Relaxed structures from a DFT study of interstitial Co inside the layer in free-standing monolayer 2H-MoTe2

They can include metastable forms and reference structures, such as a clean host or a free molecule. Learned potentials proposed many of the starting structures, and made any amorphous part.

A slab (CoMo36Te72, charge -1), relaxed in HSE06:
109
Lattice="21.0747 0 0 -10.5374 18.2512 0 0 0 20" pbc="T T F"
Te 0.071 2.068 8.143
Te 17.492 2.068 8.144
Te -1.756 5.222 8.129
Te -8.649 17.16 8.129
Te 5.137 17.16 8.129
Te 8.781 17.155 8.145
Te 3.544 2.008 8.225
Te 7.039 2.024 8.241
Te 10.525 2.024 8.241
Te 14.019 2.008 8.226
Te 1.756 5.106 8.225
Te 8.782 5.07 8.248
Te 15.807 5.106 8.226
Te 3.517 8.124 8.241
Te 7.026 8.111 8.248
Te 10.537 8.111 8.248
Te 14.046 8.124 8.241
Te -3.52 8.154 8.242
Te 0.009 8.155 8.242
Te 5.26 11.143 8.241
Te 12.303 11.143 8.241
Te -5.26 11.158 8.243
Te -1.756 11.168 8.243
Te 1.749 11.158 8.243
Te -6.991 14.166 8.243
Te -3.499 14.187 8.243
Te -0.012 14.187 8.243
Te 3.48 14.166 8.243
Te 6.994 14.177 8.226
Te 10.569 14.177 8.226
Te -5.226 17.222 8.242
Te -1.756 17.227 8.243
Te 1.715 17.222 8.242
Te 5.268 5.069 8.25
Te 12.295 5.068 8.251
Te 8.782 11.155 8.252
Co 19.319 1.014 9.439
Mo 7.046 0 10.033
Mo 10.517 0 10.034
Mo 5.282 3.024 10.024
Mo 8.782 3.041 10.035
Mo 12.282 3.024 10.025
Mo 1.803 3.069 9.984
Mo 15.76 3.068 9.985
Mo -1.756 3.317 9.957
Mo -3.489 6.12 10.011
Mo -0.022 6.12 10.011
Mo 3.504 6.102 10.024
Mo 7.027 6.084 10.032
Mo 10.536 6.084 10.033
Mo 14.059 6.102 10.025
Mo -5.279 9.143 10.034
Mo 1.767 9.143 10.033
Mo 5.269 9.125 10.035
Mo 8.782 9.123 10.033
Mo 12.294 9.125 10.035
Mo -1.756 9.153 10.031
Mo -7.014 12.148 10.034
Mo 3.503 12.148 10.034
Mo -3.507 12.17 10.038
Mo -0.004 12.17 10.038
Mo 7.004 12.165 10.025
Mo 10.559 12.165 10.025
Mo -8.739 15.21 10.011
Mo -5.244 15.195 10.031
Mo -1.756 15.203 10.038
Mo 1.732 15.195 10.032
Mo 5.227 15.21 10.012
Mo 8.782 15.154 9.986
Mo -10.298 18.114 9.957
Mo 6.787 18.113 9.957
Mo -7.004 18.212 10.011
Mo 3.492 18.213 10.012
Te -0.026 2.012 11.647
Te 17.59 2.012 11.648
Te 8.782 17.268 11.647
Te 3.501 2.017 11.791
Te 7.027 2.027 11.823
Te 10.535 2.027 11.823
Te 14.062 2.017 11.792
Te 1.742 5.064 11.791
Te 5.258 5.063 11.804
Te 8.781 5.07 11.82
Te 12.305 5.063 11.805
Te 15.822 5.064 11.792
Te -3.517 8.13 11.81
Te 0.005 8.13 11.81
Te 3.514 8.113 11.822
Te 7.026 8.11 11.82
Te 10.537 8.11 11.821
Te 14.05 8.113 11.823
Te -5.264 11.156 11.829
Te -1.756 11.16 11.829
Te 1.752 11.155 11.828
Te 5.268 11.151 11.823
Te 8.782 11.165 11.805
Te 12.296 11.151 11.823
Te -7.011 14.181 11.81
Te -3.506 14.191 11.829
Te -0.006 14.191 11.829
Te 3.499 14.181 11.81
Te 7.022 14.21 11.793
Te 10.541 14.21 11.793
Te -5.249 17.232 11.81
Te -1.756 17.232 11.828
Te 1.738 17.231 11.81
Te -1.755 5.155 11.871
Te -8.707 17.194 11.87
Te 5.195 17.194 11.871

A slab (CoMo36Te72, charge -1, net moment 4 μB), relaxed in HSE06:
109
Lattice="21.0747 0 0 -10.5374 18.2512 0 0 0 20" pbc="T T F"
Te -1.757 5.247 8.093
Te -8.63 17.15 8.093
Te 5.117 17.151 8.093
Te 3.527 2.001 8.22
Te 7.034 2.028 8.208
Te 10.526 2.029 8.207
Te 14.033 2.003 8.218
Te 1.74 5.098 8.22
Te 5.257 5.065 8.226
Te 8.779 5.074 8.213
Te 12.3 5.066 8.225
Te 15.82 5.099 8.218
Te 3.515 8.122 8.208
Te 7.024 8.112 8.214
Te 10.533 8.112 8.213
Te 14.043 8.122 8.207
Te -3.522 8.165 8.217
Te 0.007 8.165 8.218
Te 5.261 11.146 8.209
Te 12.297 11.147 8.208
Te -5.261 11.16 8.204
Te -1.758 11.175 8.201
Te 1.746 11.16 8.205
Te 8.779 11.165 8.226
Te -6.986 14.164 8.218
Te -3.496 14.187 8.201
Te -0.018 14.187 8.202
Te 3.471 14.164 8.218
Te 6.993 14.196 8.22
Te 10.566 14.196 8.22
Te -5.221 17.22 8.218
Te -1.757 17.228 8.205
Te 1.707 17.22 8.217
Te 0.02 2.04 8.29
Te 17.542 2.042 8.289
Te 8.782 17.216 8.29
Mo 7.055 0.002 10
Mo 10.507 0.003 9.999
Co 19.318 1.016 9.999
Mo 5.282 3.021 10
Mo 8.78 3.046 10
Mo 12.277 3.021 9.999
Mo 1.811 3.075 10
Mo 15.749 3.076 9.999
Mo -1.757 3.44 9.999
Mo -3.468 6.143 9.999
Mo -0.047 6.144 10
Mo 3.5 6.109 10.001
Mo 7.024 6.085 10
Mo 10.534 6.086 9.999
Mo 14.06 6.109 9.999
Mo 5.268 9.126 10.001
Mo 8.779 9.126 10
Mo 12.29 9.125 9.999
Mo -1.758 9.176 10
Mo 1.771 9.152 10.001
Mo 15.787 9.152 9.999
Mo 3.497 12.142 10
Mo 14.062 12.142 10
Mo -3.505 12.174 10
Mo -0.01 12.174 10
Mo 6.997 12.167 10.001
Mo 10.561 12.167 10
Mo 8.78 15.147 10
Mo -8.71 15.22 10
Mo -5.228 15.186 10
Mo -1.757 15.201 10
Mo 1.714 15.187 10
Mo 5.195 15.22 10
Mo -10.195 18.054 10
Mo 6.681 18.055 10.001
Mo -6.999 18.182 10
Mo 3.484 18.185 9.999
Te 0.019 2.039 11.71
Te 17.54 2.041 11.71
Te 8.78 17.216 11.71
Te 3.527 2.001 11.78
Te 7.034 2.028 11.791
Te 10.526 2.029 11.791
Te 14.032 2.003 11.78
Te 1.739 5.098 11.781
Te 5.258 5.065 11.775
Te 8.779 5.073 11.786
Te 12.301 5.066 11.773
Te 15.82 5.099 11.779
Te 3.515 8.122 11.793
Te 7.025 8.112 11.787
Te 10.534 8.112 11.786
Te 14.044 8.121 11.791
Te -3.523 8.164 11.781
Te 0.006 8.165 11.783
Te 5.261 11.146 11.792
Te 12.297 11.146 11.791
Te -5.261 11.16 11.794
Te -1.758 11.175 11.798
Te 1.746 11.16 11.795
Te 8.78 11.165 11.774
Te -6.986 14.163 11.782
Te -3.496 14.187 11.798
Te -0.018 14.187 11.798
Te 3.471 14.164 11.783
Te 6.993 14.196 11.781
Te 10.567 14.196 11.781
Te -5.22 17.219 11.782
Te -1.756 17.228 11.795
Te 1.707 17.221 11.782
Te -1.757 5.248 11.907
Te -8.631 17.15 11.907
Te 5.114 17.15 11.907

A slab (CoMo36Te72, charge -1, net moment 2 μB), relaxed in HSE06:
109
Lattice="21.0747 0 0 -10.5374 18.2512 0 0 0 20" pbc="T T F"
Te -1.755 5.264 8.096
Te -8.631 17.149 8.096
Te 5.13 17.153 8.114
Te 3.543 2.007 8.211
Te 7.039 2.025 8.227
Te 10.525 2.023 8.234
Te 14.021 1.99 8.237
Te 0.035 2.078 8.197
Te 17.514 2.077 8.222
Te 1.761 5.104 8.211
Te 5.271 5.066 8.247
Te 8.788 5.069 8.241
Te 12.304 5.064 8.244
Te 15.824 5.118 8.239
Te 3.523 8.123 8.231
Te 7.033 8.108 8.238
Te 10.542 8.109 8.244
Te 14.048 8.128 8.234
Te -3.519 8.185 8.222
Te 0.013 8.163 8.243
Te 5.265 11.139 8.234
Te 12.304 11.145 8.23
Te -5.258 11.164 8.234
Te -1.752 11.179 8.229
Te 1.752 11.16 8.23
Te -6.985 14.161 8.232
Te -3.496 14.189 8.227
Te -0.014 14.186 8.231
Te 3.483 14.166 8.25
Te 6.997 14.175 8.222
Te 10.571 14.182 8.23
Te -5.223 17.221 8.236
Te -1.756 17.226 8.232
Te 1.705 17.212 8.232
Te 8.778 17.174 8.242
Te 8.785 11.155 8.25
Co 19.326 1.027 9.696
Mo 7.049 0.004 10.022
Mo 5.279 3.014 10.014
Mo 8.777 3.039 10.026
Mo 12.276 3.023 10.02
Mo 1.817 3.075 9.977
Mo 15.75 3.07 9.997
Mo -1.807 3.411 9.962
Mo -0.019 6.111 10
Mo 3.501 6.102 10.015
Mo 7.032 6.084 10.025
Mo 10.545 6.079 10.026
Mo 14.056 6.112 10.019
Mo -3.448 6.176 10.006
Mo 5.277 9.118 10.027
Mo 8.783 9.119 10.027
Mo 12.297 9.132 10.027
Mo -5.275 9.152 10.025
Mo -1.764 9.173 10.021
Mo 1.78 9.151 10.023
Mo -7.014 12.148 10.024
Mo 3.504 12.138 10.026
Mo -3.502 12.179 10.027
Mo -0.001 12.171 10.028
Mo 7.002 12.164 10.022
Mo 10.567 12.165 10.02
Mo 8.773 15.134 10
Mo -8.716 15.218 10.005
Mo -5.238 15.188 10.02
Mo -1.758 15.2 10.027
Mo 1.718 15.193 10.025
Mo 5.238 15.215 10.014
Mo -10.247 18.048 9.964
Mo 6.709 18.102 9.997
Mo -7.011 18.211 9.999
Mo -0.023 18.247 10.025
Mo 3.481 18.163 10.015
Te -0.043 2.023 11.629
Te 17.56 2.04 11.683
Te 8.768 17.241 11.664
Te 3.505 2.01 11.786
Te 7.027 2.026 11.815
Te 10.531 2.025 11.814
Te 14.045 1.997 11.785
Te 1.744 5.067 11.787
Te 5.261 5.06 11.791
Te 8.786 5.068 11.812
Te 12.312 5.06 11.801
Te 15.837 5.096 11.778
Te 0.009 8.14 11.788
Te 3.518 8.112 11.814
Te 7.031 8.106 11.816
Te 10.542 8.108 11.811
Te 14.052 8.12 11.815
Te -3.515 8.165 11.814
Te 5.269 11.143 11.817
Te -5.26 11.163 11.818
Te -1.753 11.172 11.822
Te 1.753 11.156 11.823
Te 8.786 11.163 11.797
Te 12.3 11.151 11.819
Te -6.999 14.175 11.802
Te -3.503 14.193 11.823
Te -0.013 14.187 11.823
Te 3.493 14.173 11.796
Te 7.014 14.194 11.804
Te 10.56 14.205 11.79
Te -5.245 17.23 11.792
Te -1.76 17.23 11.818
Te 1.716 17.218 11.813
Te -1.752 5.21 11.884
Te -8.675 17.178 11.885
Te 5.153 17.165 11.904

A slab (CoMo36Te72, charge -2, net moment 1 μB), relaxed in r2SCAN+rVV10:
109
Lattice="21.2375 0 0 -10.6187 18.3922 0 0 0 20" pbc="T T F"
Te -1.753 5.264 8.112
Te 1.797 5.252 8.145
Te -5.242 17.332 8.138
Te 5.172 17.266 8.107
Te 7.087 2.025 8.218
Te 10.632 2.035 8.201
Te 14.192 2.015 8.209
Te 0.096 2.203 8.191
Te 5.303 5.119 8.216
Te 8.853 5.099 8.213
Te 12.411 5.092 8.222
Te 15.967 5.084 8.209
Te -3.548 8.205 8.213
Te 0.012 8.234 8.211
Te 3.555 8.222 8.196
Te 7.085 8.172 8.208
Te 10.625 8.164 8.206
Te 14.165 8.162 8.206
Te -5.305 11.239 8.193
Te 5.29 11.228 8.191
Te 8.836 11.23 8.215
Te 12.398 11.235 8.224
Te -1.773 11.251 8.195
Te 1.752 11.251 8.195
Te -7.055 14.296 8.194
Te -3.533 14.294 8.218
Te -0.015 14.292 8.192
Te 3.486 14.257 8.195
Te 7.009 14.261 8.206
Te 10.613 14.277 8.193
Te 1.742 17.349 8.216
Te 8.794 17.251 8.206
Te -1.759 17.356 8.201
Te 17.809 1.945 8.318
Te 3.537 2.027 8.278
Te -8.845 17.35 8.279
Co 1.175 0.728 9.999
Mo 19.84 0.83 9.999
Mo 12.413 3.03 10
Mo 15.949 3.047 10
Mo 5.336 3.075 10
Mo 8.873 3.051 10
Mo 1.822 3.341 10
Mo -1.693 3.418 10
Mo 7.082 6.135 10
Mo 10.629 6.123 10
Mo 14.199 6.118 10
Mo -3.515 6.157 10
Mo 0.012 6.195 10
Mo 3.529 6.21 10
Mo -5.319 9.211 10
Mo -1.769 9.231 10
Mo 1.787 9.237 10
Mo 5.314 9.212 10
Mo 8.855 9.183 10
Mo 12.396 9.172 10
Mo -3.536 12.24 10
Mo 3.517 12.234 10
Mo 7.026 12.228 10
Mo -7.036 12.257 10
Mo -0.012 12.265 10
Mo 10.608 12.25 10
Mo 8.805 15.186 10
Mo 12.398 15.205 10
Mo -5.287 15.343 10
Mo -1.75 15.316 10
Mo 1.74 15.288 10
Mo 5.207 15.299 10
Mo 6.819 18.094 10
Mo -6.895 18.276 10
Mo -3.522 18.34 10
Mo -0.01 18.39 10
Mo 3.533 18.351 10
Te 17.809 1.945 11.682
Te 3.537 2.027 11.722
Te -8.845 17.351 11.72
Te 7.087 2.025 11.783
Te 10.632 2.035 11.799
Te 14.192 2.015 11.791
Te 0.097 2.203 11.808
Te 5.303 5.119 11.784
Te 8.853 5.099 11.787
Te 12.41 5.092 11.779
Te 15.967 5.084 11.791
Te -3.548 8.205 11.787
Te 0.012 8.234 11.79
Te 3.555 8.222 11.804
Te 7.085 8.172 11.792
Te 10.625 8.164 11.795
Te 14.165 8.162 11.794
Te -5.305 11.239 11.807
Te 5.29 11.228 11.809
Te 8.836 11.23 11.785
Te 12.398 11.235 11.776
Te -1.773 11.251 11.805
Te 1.752 11.251 11.805
Te -7.056 14.296 11.806
Te -3.533 14.294 11.782
Te -0.015 14.292 11.808
Te 3.486 14.257 11.805
Te 7.009 14.261 11.794
Te 10.613 14.277 11.806
Te 1.742 17.349 11.784
Te 8.795 17.251 11.794
Te -1.759 17.356 11.8
Te -1.752 5.264 11.888
Te 1.797 5.251 11.855
Te -5.242 17.332 11.863
Te 5.172 17.266 11.893

A slab (CoMo36Te72, charge -2, net moment 3 μB), relaxed in r2SCAN+rVV10:
109
Lattice="21.2375 0 0 -10.6187 18.3922 0 0 0 20" pbc="T T F"
Te -1.757 5.299 8.109
Te 1.797 5.272 8.123
Te -5.237 17.32 8.132
Te 5.165 17.259 8.106
Te 7.075 2.02 8.221
Te 10.632 2.032 8.205
Te 14.197 1.995 8.217
Te 0.054 2.248 8.208
Te 5.295 5.114 8.223
Te 8.855 5.092 8.216
Te 12.422 5.082 8.22
Te 15.994 5.087 8.233
Te -3.544 8.236 8.198
Te 0.01 8.244 8.228
Te 3.556 8.225 8.199
Te 7.088 8.162 8.205
Te 10.631 8.154 8.21
Te 14.172 8.156 8.209
Te -5.302 11.24 8.199
Te 5.29 11.22 8.193
Te 8.839 11.22 8.22
Te 12.404 11.225 8.222
Te -1.771 11.265 8.194
Te 1.753 11.255 8.19
Te 7.004 14.241 8.182
Te -7.046 14.283 8.188
Te -3.533 14.293 8.22
Te -0.018 14.292 8.192
Te 3.489 14.258 8.209
Te 10.612 14.264 8.201
Te 8.779 17.235 8.235
Te 1.728 17.338 8.203
Te -1.762 17.354 8.205
Te 17.824 1.948 8.298
Te 3.516 2.018 8.278
Te -8.841 17.32 8.283
Co 1.298 0.804 9.988
Mo 19.821 0.841 9.994
Mo 8.865 3.043 10.001
Mo 12.414 3.026 10.001
Mo 15.966 3.019 10
Mo 5.315 3.063 10.003
Mo -1.711 3.448 9.999
Mo 1.819 3.388 10.002
Mo 7.082 6.13 10
Mo 10.637 6.11 10.001
Mo 14.199 6.116 10.002
Mo -3.473 6.221 10.003
Mo 0.026 6.182 10.002
Mo 3.514 6.211 10.002
Mo -5.311 9.211 10.003
Mo 5.323 9.203 10.001
Mo 8.854 9.169 10.001
Mo 12.403 9.169 10.002
Mo -1.785 9.254 10.003
Mo 1.795 9.252 10.002
Mo -3.533 12.246 10.004
Mo 3.515 12.225 10.001
Mo 7.025 12.228 10
Mo 10.619 12.236 10.001
Mo -7.038 12.253 10.003
Mo -0.008 12.268 10.002
Mo 8.773 15.144 9.997
Mo 12.42 15.189 10
Mo -5.29 15.339 10.003
Mo -1.753 15.313 10.002
Mo 1.727 15.296 10.001
Mo 5.24 15.291 9.999
Mo 6.8 18.12 9.997
Mo -6.877 18.259 10.003
Mo -3.531 18.333 10.002
Mo 3.511 18.305 9.999
Mo -0.008 18.383 10.001
Te 17.827 1.945 11.698
Te 3.52 2.021 11.726
Te -8.85 17.331 11.701
Te 7.077 2.022 11.783
Te 10.632 2.032 11.796
Te 14.197 1.994 11.783
Te 0.061 2.239 11.782
Te 5.296 5.115 11.779
Te 8.855 5.092 11.786
Te 12.421 5.082 11.782
Te 15.993 5.084 11.771
Te -3.544 8.235 11.809
Te 0.01 8.243 11.777
Te 3.557 8.225 11.805
Te 7.088 8.162 11.797
Te 10.63 8.153 11.793
Te 14.171 8.155 11.796
Te -5.303 11.24 11.808
Te 5.291 11.221 11.808
Te 8.838 11.22 11.78
Te 12.402 11.225 11.782
Te -1.77 11.265 11.812
Te 1.754 11.256 11.813
Te 7.005 14.242 11.815
Te -7.049 14.285 11.816
Te -3.533 14.294 11.787
Te -0.016 14.292 11.812
Te 3.491 14.259 11.791
Te 10.61 14.267 11.798
Te 8.779 17.236 11.756
Te 1.73 17.339 11.797
Te -1.761 17.355 11.799
Te -1.756 5.294 11.894
Te 1.798 5.271 11.881
Te -5.235 17.321 11.874
Te 5.168 17.26 11.89

A slab (CoMo36Te72, charge -2, net moment 3 μB), relaxed in r2SCAN+rVV10:
109
Lattice="21.2375 0 0 -10.6187 18.3922 0 0 0 20" pbc="T T F"
Te 8.531 17.187 7.859
Te 6.993 14.207 8.218
Te 5.181 17.345 8.218
Te 14.125 2.054 8.329
Te 17.7 2.114 8.314
Te -1.768 5.232 8.347
Te 5.285 11.212 8.341
Te 8.841 11.206 8.329
Te -6.972 14.245 8.347
Te 3.491 14.277 8.305
Te 10.681 14.272 8.314
Te 1.733 17.364 8.341
Te 10.574 2.038 8.384
Te 8.793 5.077 8.409
Te 12.36 5.105 8.372
Te 15.925 5.143 8.365
Te 1.749 5.24 8.369
Te 7.052 8.139 8.384
Te -3.544 8.212 8.364
Te -0.004 8.224 8.411
Te 3.531 8.204 8.393
Te 10.601 8.152 8.372
Te 14.148 8.169 8.362
Te -5.279 11.217 8.364
Te -1.755 11.248 8.365
Te 1.758 11.245 8.358
Te 12.416 11.22 8.365
Te -3.499 14.277 8.411
Te -0.001 14.293 8.358
Te -5.206 17.287 8.369
Te -1.749 17.348 8.393
Te 7.001 1.993 8.462
Te -0.082 2.146 8.495
Te 5.226 5.067 8.462
Te -8.801 17.248 8.495
Te 3.37 1.946 8.62
Co 10.155 18.124 9.407
Mo 8.755 15.288 9.937
Mo 6.999 18.33 9.937
Mo 5.285 15.313 10.042
Mo 15.896 3.065 10.111
Mo 10.602 12.234 10.111
Mo 3.532 12.266 10.135
Mo 7.058 12.252 10.105
Mo 1.77 15.318 10.135
Mo 3.521 18.378 10.105
Mo 8.819 3.032 10.203
Mo 12.369 3.053 10.152
Mo -1.875 3.292 10.189
Mo 7.036 6.122 10.203
Mo 10.59 6.114 10.171
Mo 14.14 6.134 10.155
Mo -3.537 6.196 10.164
Mo -0.009 6.199 10.219
Mo 3.472 6.219 10.23
Mo -1.789 9.241 10.179
Mo 5.306 9.213 10.173
Mo 8.828 9.185 10.152
Mo 12.382 9.179 10.155
Mo 15.92 9.192 10.163
Mo 1.78 9.252 10.187
Mo -7.021 12.231 10.164
Mo -3.511 12.222 10.179
Mo 0.011 12.268 10.168
Mo -8.706 15.123 10.189
Mo -5.255 15.285 10.219
Mo -1.716 15.308 10.188
Mo -3.497 18.29 10.23
Mo 0.013 18.381 10.173
Mo 5.264 3.039 10.271
Mo 1.692 3.433 10.31
Mo -6.799 18.141 10.31
Mo 1.413 0.816 10.409
Te 9.052 17.488 11.509
Te 17.681 1.958 11.835
Te 10.536 14.334 11.835
Te 7.089 14.353 11.838
Te 5.356 17.355 11.838
Te 14.163 2.024 11.917
Te 12.377 5.096 11.948
Te 15.922 5.093 11.922
Te 10.601 8.172 11.948
Te 12.372 11.243 11.922
Te 5.32 11.28 11.936
Te 8.834 11.254 11.917
Te 3.574 14.325 11.9
Te 1.81 17.36 11.936
Te 3.442 1.987 12.038
Te 7.065 1.993 12.01
Te 10.624 2.033 11.969
Te 5.258 5.122 12.01
Te 8.823 5.094 11.976
Te -1.82 5.237 12.032
Te -3.561 8.208 11.971
Te 7.073 8.185 11.969
Te 14.141 8.165 11.953
Te -0.015 8.261 11.979
Te 3.548 8.262 12.002
Te -5.291 11.205 11.971
Te -1.746 11.254 11.985
Te 1.79 11.287 11.97
Te -6.994 14.198 12.032
Te -3.472 14.249 11.979
Te 0.05 14.299 11.97
Te -1.689 17.334 12.002
Te -0.092 2.309 12.097
Te 1.753 5.334 12.141
Te -8.665 17.158 12.097
Te -5.123 17.244 12.141

A slab (CoMo36Te72, charge -2, net moment 1 μB), relaxed in r2SCAN+rVV10:
109
Lattice="21.2375 0 0 -10.6187 18.3922 0 0 0 20" pbc="T T F"
Te 0.052 2.082 8.133
Te 17.644 2.086 8.134
Te -1.775 5.258 8.118
Te -8.731 17.294 8.122
Te 5.196 17.302 8.129
Te 8.852 17.3 8.134
Te 3.561 2.01 8.225
Te 7.087 2.035 8.233
Te 10.61 2.036 8.234
Te 14.136 2.017 8.225
Te 1.754 5.144 8.225
Te 5.3 5.103 8.237
Te 8.846 5.105 8.243
Te 12.391 5.104 8.24
Te 15.933 5.141 8.225
Te -3.547 8.222 8.236
Te 0.002 8.226 8.233
Te 3.539 8.186 8.233
Te 7.076 8.172 8.241
Te 10.616 8.171 8.241
Te 14.153 8.184 8.234
Te -5.304 11.246 8.237
Te 1.762 11.249 8.235
Te 5.301 11.233 8.234
Te 8.847 11.239 8.241
Te 12.393 11.23 8.234
Te -1.77 11.261 8.233
Te -7.049 14.278 8.237
Te -3.525 14.297 8.234
Te -0.011 14.299 8.234
Te 3.51 14.283 8.236
Te 7.05 14.292 8.221
Te 10.645 14.289 8.221
Te -5.268 17.347 8.23
Te -1.768 17.358 8.234
Te 1.734 17.353 8.232
Co 19.467 1.021 9.439
Mo 5.319 3.049 10.019
Mo 1.806 3.086 9.984
Mo 8.848 3.057 10.031
Mo 12.379 3.05 10.022
Mo 15.891 3.085 9.988
Mo -1.772 3.347 9.962
Mo 3.533 6.148 10.019
Mo 7.07 6.126 10.028
Mo 10.62 6.127 10.03
Mo 14.16 6.147 10.023
Mo -3.507 6.172 10.011
Mo -0.048 6.181 10.009
Mo -1.771 9.237 10.029
Mo 1.778 9.22 10.03
Mo 5.305 9.198 10.032
Mo 8.847 9.194 10.031
Mo 12.386 9.195 10.033
Mo 15.914 9.215 10.031
Mo 3.531 12.248 10.031
Mo 14.164 12.243 10.032
Mo -3.535 12.267 10.036
Mo -0.004 12.268 10.035
Mo 7.063 12.26 10.024
Mo 10.632 12.256 10.024
Mo -8.813 15.331 10.011
Mo -5.28 15.311 10.029
Mo -1.769 15.32 10.035
Mo 1.745 15.314 10.03
Mo 5.271 15.335 10.012
Mo 8.848 15.281 9.988
Mo -10.384 18.256 9.964
Mo -7.061 18.323 10.01
Mo 3.524 18.338 10.013
Mo 6.853 18.264 9.969
Mo -3.519 18.383 10.029
Mo -0.017 18.385 10.03
Te -0.027 2.033 11.666
Te 17.727 2.036 11.671
Te 8.853 17.401 11.669
Te 3.523 2.02 11.787
Te 7.076 2.038 11.821
Te 10.619 2.039 11.823
Te 14.173 2.026 11.795
Te 1.743 5.107 11.786
Te 5.291 5.097 11.808
Te 8.845 5.105 11.818
Te 12.399 5.099 11.811
Te 15.946 5.104 11.792
Te -3.544 8.199 11.813
Te 0.001 8.202 11.814
Te 3.536 8.174 11.823
Te 7.075 8.17 11.82
Te 10.615 8.17 11.823
Te 14.156 8.173 11.826
Te -5.307 11.244 11.831
Te 1.766 11.246 11.831
Te 5.307 11.239 11.825
Te 8.847 11.249 11.812
Te 12.386 11.237 11.827
Te -1.77 11.254 11.834
Te -7.067 14.292 11.812
Te -3.531 14.301 11.834
Te -0.006 14.303 11.834
Te 3.528 14.295 11.814
Te 7.077 14.322 11.799
Te 10.618 14.319 11.798
Te -5.287 17.358 11.816
Te -1.768 17.363 11.831
Te 1.752 17.362 11.817
Te -1.773 5.201 11.881
Te -8.777 17.323 11.881
Te 5.239 17.328 11.882

A slab (CoMo36Te72, charge -2, net moment 1 μB), relaxed in HSE06:
109
Lattice="21.0747 0 0 -10.5374 18.2512 0 0 0 20" pbc="T T F"
Te -1.765 5.251 8.116
Te -8.629 17.139 8.116
Te 5.14 17.161 8.121
Te 3.545 1.974 8.247
Te 7.038 2.016 8.247
Te 10.526 2.021 8.243
Te 14.021 2.003 8.229
Te 0.067 2.067 8.164
Te 17.509 2.082 8.166
Te 1.726 5.123 8.249
Te 15.803 5.108 8.23
Te 3.51 8.128 8.248
Te 14.041 8.125 8.246
Te 0 8.188 8.235
Te 5.258 11.146 8.245
Te 12.3 11.139 8.246
Te -5.259 11.159 8.245
Te -1.755 11.182 8.245
Te -3.487 14.182 8.244
Te -0.008 14.19 8.243
Te 3.481 14.17 8.247
Te 6.992 14.18 8.23
Te 10.568 14.172 8.23
Te -5.203 17.199 8.233
Te -1.749 17.224 8.25
Te 1.718 17.22 8.244
Te 8.8 17.162 8.167
Te 5.251 5.059 8.256
Te 8.772 5.064 8.258
Te 12.29 5.065 8.257
Te 7.015 8.105 8.259
Te 10.53 8.107 8.254
Te -3.522 8.169 8.252
Te 1.749 11.166 8.251
Te 8.776 11.152 8.259
Te -6.981 14.159 8.253
Co 19.329 1.019 9.487
Mo 10.522 -0.002 10.036
Mo 5.29 3.018 10.029
Mo 8.784 3.031 10.039
Mo 12.28 3.019 10.027
Mo 1.813 3.072 9.99
Mo 15.754 3.07 9.987
Mo -1.746 3.377 9.964
Mo -3.493 6.13 10.012
Mo 3.504 6.113 10.03
Mo 7.011 6.075 10.039
Mo 10.53 6.081 10.038
Mo 14.052 6.104 10.027
Mo -0.077 6.183 10.015
Mo 5.261 9.132 10.041
Mo 8.776 9.119 10.039
Mo 12.287 9.121 10.039
Mo -1.751 9.179 10.036
Mo 1.759 9.152 10.039
Mo 15.788 9.151 10.036
Mo 14.062 12.139 10.037
Mo -3.505 12.172 10.042
Mo -0.005 12.181 10.043
Mo 3.505 12.154 10.038
Mo 6.999 12.167 10.029
Mo 10.557 12.159 10.028
Mo 8.781 15.147 9.989
Mo -8.736 15.203 10.012
Mo -5.22 15.187 10.035
Mo -1.748 15.197 10.042
Mo 1.73 15.195 10.034
Mo 5.223 15.219 10.014
Mo -10.241 18.094 9.965
Mo -6.977 18.134 10.015
Mo 6.763 18.102 9.97
Mo -3.488 18.24 10.038
Mo 3.496 18.201 10.012
Te -0.022 2.016 11.642
Te 17.603 2.023 11.631
Te 8.797 17.276 11.63
Te 3.503 1.981 11.778
Te 7.027 2.019 11.826
Te 10.538 2.023 11.827
Te 14.064 2.011 11.793
Te 1.711 5.083 11.777
Te 5.241 5.053 11.81
Te 8.773 5.064 11.821
Te 12.302 5.059 11.805
Te 15.818 5.067 11.791
Te -3.52 8.143 11.806
Te 3.506 8.116 11.827
Te 7.016 8.105 11.822
Te 10.53 8.106 11.825
Te 14.045 8.113 11.824
Te -0.004 8.162 11.828
Te 12.293 11.147 11.826
Te -5.263 11.157 11.833
Te -1.755 11.174 11.837
Te 1.753 11.164 11.831
Te 5.265 11.155 11.829
Te 8.777 11.164 11.807
Te -7.002 14.174 11.805
Te -3.494 14.186 11.837
Te -0.001 14.195 11.837
Te 3.5 14.186 11.811
Te 7.02 14.215 11.796
Te 10.541 14.206 11.794
Te -5.226 17.208 11.827
Te -1.748 17.228 11.829
Te 1.74 17.23 11.812
Te -1.767 5.187 11.883
Te -8.686 17.17 11.884
Te 5.19 17.192 11.884
